Relaxed crystal structures

Zn3SnSb4 (I-42m), relaxed in r2SCAN:
{"group": "I-42m", "cell": {"a": 6.231, "c": 12.131}, "sites": [["Sn", "2a", 0, 0, 0], ["Zn", "2b", 0, 0, 0.5], ["Zn", "4d", 0, 0.5, 0.25], ["Sb", "8i", 0.2637, 0.2637, 0.1325]]}

Ag3Sb3Te2 (P4/mmm), relaxed in r2SCAN:
{"group": "P4/mmm", "cell": {"a": 5.919, "c": 5.875}, "sites": [["Sb", "1a", 0, 0, 0], ["Sb", "2f", 0, 0.5, 0], ["Ag", "1c", 0.5, 0.5, 0], ["Ag", "2e", 0, 0.5, 0.5], ["Te", "1b", 0, 0, 0.5], ["Te", "1d", 0.5, 0.5, 0.5]]}

LiZn2Sb (Fm-3m), relaxed in r2SCAN:
{"group": "Fm-3m", "cell": {"a": 6.739}, "sites": [["Sb", "4a", 0, 0, 0], ["Li", "4b", 0.5, 0.5, 0.5], ["Zn", "8c", 0.25, 0.25, 0.25]]}

Au2InSb (P-6m2), relaxed in r2SCAN:
{"group": "P-6m2", "cell": {"a": 4.352, "c": 5.586}, "sites": [["Au", "2g", 0, 0, 0.2521], ["Sb", "1c", "1/3", "2/3", 0], ["In", "1f", "2/3", "1/3", 0.5]]}

Au2GaSb (P-6m2), relaxed in r2SCAN:
{"group": "P-6m2", "cell": {"a": 4.182, "c": 5.658}, "sites": [["Au", "2g", 0, 0, 0.2608], ["Sb", "1c", "1/3", "2/3", 0], ["Ga", "1f", "2/3", "1/3", 0.5]]}

Au2TlSb (Pmc21), relaxed in r2SCAN:
{"group": "Pmc2_1", "cell": {"a": 4.761, "b": 6.37, "c": 7.12}, "sites": [["Au", "2a", 0, 0.2217, 0], ["Au", "2b", 0.5, -0.0015, 0.1084], ["Tl", "2a", 0, 0.2594, 0.4182], ["Sb", "2b", 0.5, 0.3208, 0.8477]]}

Au5Sb7 (P-3m1), relaxed in r2SCAN:
{"group": "P-3m1", "cell": {"a": 4.388, "c": 17.869}, "sites": [["Sb", "1a", 0, 0, 0], ["Sb", "2d", "1/3", "2/3", 0.1071], ["Au", "2c", 0, 0, 0.1816], ["Sb", "2d", "1/3", "2/3", 0.7353], ["Au", "2c", 0, 0, 0.342], ["Sb", "2d", "1/3", "2/3", 0.4189], ["Au", "1b", 0, 0, 0.5]]}

CuAuInSb (P3m1), relaxed in r2SCAN:
{"group": "P3m1", "cell": {"a": 4.25, "c": 5.289}, "sites": [["Au", "1a", 0, 0, 0], ["Cu", "1a", 0, 0, 0.5015], ["Sb", "1b", "1/3", "2/3", 0.2878], ["In", "1c", "2/3", "1/3", 0.7371]]}

AgAuInSb (P3m1), relaxed in r2SCAN:
{"group": "P3m1", "cell": {"a": 4.355, "c": 5.625}, "sites": [["Au", "1a", 0, 0, 0], ["Ag", "1a", 0, 0, 0.5037], ["Sb", "1b", "1/3", "2/3", 0.2338], ["In", "1c", "2/3", "1/3", 0.7674]]}

AgAuInSb (P3m1), relaxed in LDA:
{"group": "P3m1", "cell": {"a": 4.277, "c": 5.493}, "sites": [["Au", "1a", 0, 0, 0], ["Ag", "1a", 0, 0, 0.5029], ["Sb", "1b", "1/3", "2/3", 0.2419], ["In", "1c", "2/3", "1/3", 0.7598]]}
